Relaxed crystal structures

ZnGa8Al3As12 (P-42m), relaxed in r2SCAN:
{"group": "P-42m", "cell": {"a": 5.659, "c": 17.04}, "sites": [["Zn", "1a", 0, 0, 0], ["Al", "1d", 0.5, 0.5, 0], ["Al", "2f", 0.5, 0, 0.5], ["Ga", "4m", 0, 0.5, 0.1654], ["Ga", "2g", 0, 0, 0.3331], ["Ga", "2h", 0.5, 0.5, 0.3325], ["As", "4n", 0.2488, 0.2488, 0.0831], ["As", "4n", 0.2503, 0.2503, 0.4167], ["As", "4n", 0.2493, 0.2493, 0.75]]}
